Relaxed structures: P42/nmc ZrO2(001) on Pmc21 ScAlN2(010) [wurtzite (10-10)]

4 cells of ZrO2(001) on 3 of ScAlN2(010), with [110] along [001]; the film is strained by −2.0% and −3.0% in the plane and +1.3% along its normal. The learned potential PET-MAD placed the film on the substrate, for up to three pairs of terminations. DFT then relaxed up to 6 Å on each side of the interface, with the rest of the substrate held and the rest of the film rigid, and the same atoms of each slab alone.

The interface (24 Al, 48 N, 56 O, 24 Sc and 28 Zr atoms), relaxed in r2SCAN+rVV10:
180
Lattice="0 4.9339 0 -9.9652 0 0 0 0 56" pbc="T T F"
N -6.65 2.862 7.338
N -3.328 2.862 7.338
N -0.006 2.862 7.338
Sc -6.649 4.903 7.313
Sc -3.328 4.903 7.313
Sc -0.006 4.903 7.313
Al -8.311 2.433 8.175
Al -4.989 2.433 8.175
Al -1.668 2.433 8.175
N -8.311 0.511 8.32
N -4.989 0.511 8.32
N -1.667 0.511 8.32
N -8.31 2.97 9.989
N -4.988 2.97 9.989
N -1.666 2.97 9.989
Al -8.309 4.844 10.109
Al -4.988 4.844 10.109
Al -1.666 4.844 10.109
N -6.648 0.309 11.014
N -3.326 0.309 11.014
N -0.005 0.309 11.014
Sc -6.647 2.473 11.062
Sc -3.325 2.473 11.062
Sc -0.004 2.473 11.062
Sc -6.644 0.003 13.131
Sc -3.322 0.003 13.131
Sc 0 0.003 13.131
N -6.644 2.775 13.179
N -3.322 2.775 13.179
N 0 2.775 13.179
Al -8.304 2.375 14.106
Al -4.983 2.375 14.106
Al -1.661 2.375 14.106
N -8.304 0.497 14.225
N -4.983 0.497 14.225
N -1.661 0.497 14.225
N -8.304 2.964 15.877
N -4.983 2.964 15.877
N -1.661 2.964 15.877
Al -8.304 4.842 15.996
Al -4.983 4.842 15.996
Al -1.661 4.842 15.996
N -6.644 0.308 16.923
N -3.322 0.308 16.923
N 0 0.308 16.923
Sc -6.644 2.47 16.971
Sc -3.322 2.47 16.971
Sc 0 2.47 16.971
Sc -6.644 0.003 19.046
Sc -3.322 0.003 19.046
Sc 0 0.003 19.046
N -6.644 2.775 19.094
N -3.322 2.775 19.094
N 0 2.775 19.094
Al -8.304 2.375 20.021
Al -4.983 2.375 20.021
Al -1.661 2.375 20.021
N -8.304 0.497 20.14
N -4.983 0.497 20.14
N -1.661 0.497 20.14
N -8.304 2.964 21.793
N -4.983 2.964 21.793
N -1.661 2.964 21.793
Al -8.304 4.842 21.912
Al -4.983 4.842 21.912
Al -1.661 4.842 21.912
N -6.644 0.308 22.839
N -3.322 0.308 22.839
N 0 0.308 22.839
Sc -6.644 2.47 22.887
Sc -3.322 2.47 22.887
Sc 0 2.47 22.887
Sc -9.955 0.004 24.937
Sc -6.621 0.014 24.979
N -9.959 2.78 24.977
N -6.624 2.788 25.006
N -3.361 2.767 25.002
Sc -3.367 4.928 24.959
Al -8.296 2.401 25.911
Al -1.666 2.354 25.863
N -8.287 0.526 26.019
N -1.688 0.473 25.971
Al -5.001 2.376 25.978
N -4.985 0.492 26.156
N -1.644 2.921 27.609
N -8.298 3.041 27.662
Al -1.609 4.803 27.736
N -5.015 2.947 27.773
Al -8.366 4.923 27.81
Al -4.995 4.838 27.944
N -0.055 0.422 28.612
Sc -3.268 2.501 28.722
Sc -9.954 2.481 28.756
N -3.204 0.095 28.867
N -6.703 0.397 28.86
Sc -6.739 2.569 28.862
O -8.366 1.97 30.489
O -1.001 3.419 30.492
O -3.273 2.01 30.717
O -6.075 3.454 30.672
Zr -2.254 0.134 30.878
Zr -7.18 0.264 31.033
Zr -9.7 2.663 31.849
Zr -4.686 2.733 31.903
O -0.92 1.032 32.286
O -5.891 1.077 32.321
O -8.51 4.306 32.322
O -3.502 4.39 32.308
O -8.544 1.761 33.427
O -0.865 3.581 33.424
O -3.621 1.818 33.503
O -5.823 3.64 33.477
Zr -9.732 0.229 34.054
Zr -4.72 0.257 34.174
Zr -7.229 2.737 34.6
Zr -2.216 2.702 34.618
O -0.906 1.321 35.375
O -5.907 1.363 35.388
O -8.515 4.135 35.358
O -3.514 4.101 35.391
O -3.352 1.623 36.122
O -8.304 1.669 36.132
O -6.074 3.833 36.103
O -1.107 3.803 36.107
Zr -7.231 0.235 37.102
Zr -2.248 0.235 37.102
Zr -9.722 2.702 37.102
Zr -4.74 2.702 37.102
O -5.984 1.468 38.168
O -1.001 1.468 38.168
O -8.475 3.935 38.168
O -3.492 3.935 38.168
O -8.476 1.466 38.672
O -3.493 1.466 38.672
O -5.984 3.933 38.672
O -1.002 3.933 38.672
Zr -9.723 0.232 39.737
Zr -4.74 0.232 39.737
Zr -7.232 2.699 39.737
Zr -2.249 2.699 39.737
O -5.984 1.469 40.802
O -1.002 1.469 40.802
O -8.475 3.936 40.802
O -3.493 3.936 40.802
O -8.476 1.468 41.306
O -3.494 1.468 41.306
O -5.985 3.935 41.306
O -1.002 3.935 41.306
Zr -7.231 0.235 42.371
Zr -2.248 0.235 42.371
Zr -9.722 2.702 42.371
Zr -4.74 2.702 42.371
O -5.982 1.466 43.41
O -0.999 1.466 43.41
O -8.473 3.933 43.41
O -3.49 3.933 43.41
O -8.474 1.468 43.985
O -3.491 1.468 43.985
O -5.983 3.935 43.985
O -1 3.935 43.985
Zr -9.726 0.238 45.02
Zr -4.743 0.238 45.02
Zr -7.235 2.705 45.02
Zr -2.252 2.705 45.02
O -5.971 1.487 46.027
O -0.989 1.487 46.027
O -8.463 3.954 46.027
O -3.48 3.954 46.027
O -8.462 1.49 46.718
O -3.479 1.49 46.718
O -5.97 3.957 46.718
O -0.988 3.957 46.718
Zr -7.219 0.254 47.698
Zr -2.236 0.254 47.698
Zr -9.71 2.721 47.698
Zr -4.728 2.721 47.698
O -5.977 1.491 48.686
O -0.994 1.491 48.686
O -8.468 3.958 48.686
O -3.486 3.958 48.686

The strained slab of P42/nmc ZrO2(001) alone (56 O and 28 Zr atoms), relaxed in r2SCAN+rVV10:
84
Lattice="0 4.9339 0 -9.9652 0 0 0 0 32" pbc="T T F"
O -8.486 1.468 7.054
O -3.504 1.468 7.054
O -5.995 3.935 7.054
O -1.012 3.935 7.054
Zr -7.242 0.234 8.033
Zr -2.259 0.234 8.033
Zr -9.733 2.701 8.033
Zr -4.75 2.701 8.033
O -5.994 1.466 9.014
O -1.011 1.466 9.014
O -8.485 3.933 9.014
O -3.503 3.933 9.014
O -8.485 1.465 9.706
O -3.502 1.465 9.706
O -5.994 3.932 9.706
O -1.011 3.932 9.706
Zr -9.733 0.234 10.715
Zr -4.75 0.234 10.715
Zr -7.241 2.7 10.715
Zr -2.259 2.7 10.715
O -5.995 1.468 11.751
O -1.012 1.468 11.751
O -8.486 3.935 11.751
O -3.503 3.935 11.751
O -8.486 1.468 12.321
O -3.503 1.468 12.321
O -5.995 3.935 12.321
O -1.012 3.935 12.321
Zr -7.244 0.231 13.365
Zr -2.261 0.231 13.365
Zr -9.735 2.698 13.365
Zr -4.753 2.698 13.365
O -5.997 1.464 14.431
O -1.014 1.464 14.431
O -8.488 3.931 14.431
O -3.505 3.931 14.431
O -8.489 1.462 14.935
O -3.506 1.462 14.935
O -5.997 3.929 14.935
O -1.015 3.929 14.935
Zr -9.736 0.228 16
Zr -4.753 0.228 16
Zr -7.245 2.695 16
Zr -2.262 2.695 16
O -5.997 1.465 17.065
O -1.014 1.465 17.065
O -8.488 3.932 17.065
O -3.506 3.932 17.065
O -8.489 1.464 17.57
O -3.507 1.464 17.57
O -5.998 3.931 17.57
O -1.015 3.931 17.57
Zr -7.244 0.231 18.634
Zr -2.261 0.231 18.634
Zr -9.735 2.698 18.634
Zr -4.753 2.698 18.634
O -5.995 1.462 19.673
O -1.012 1.462 19.673
O -8.486 3.929 19.673
O -3.503 3.929 19.673
O -8.487 1.463 20.248
O -3.504 1.463 20.248
O -5.996 3.93 20.248
O -1.013 3.93 20.248
Zr -9.739 0.233 21.283
Zr -4.756 0.233 21.283
Zr -7.248 2.7 21.283
Zr -2.265 2.7 21.283
O -5.984 1.483 22.29
O -1.002 1.483 22.29
O -8.476 3.95 22.29
O -3.493 3.95 22.29
O -8.475 1.486 22.981
O -3.492 1.486 22.981
O -5.983 3.953 22.981
O -1.001 3.953 22.981
Zr -7.232 0.25 23.961
Zr -2.249 0.25 23.961
Zr -9.723 2.717 23.961
Zr -4.741 2.717 23.961
O -5.99 1.487 24.949
O -1.007 1.487 24.949
O -8.481 3.954 24.949
O -3.499 3.954 24.949
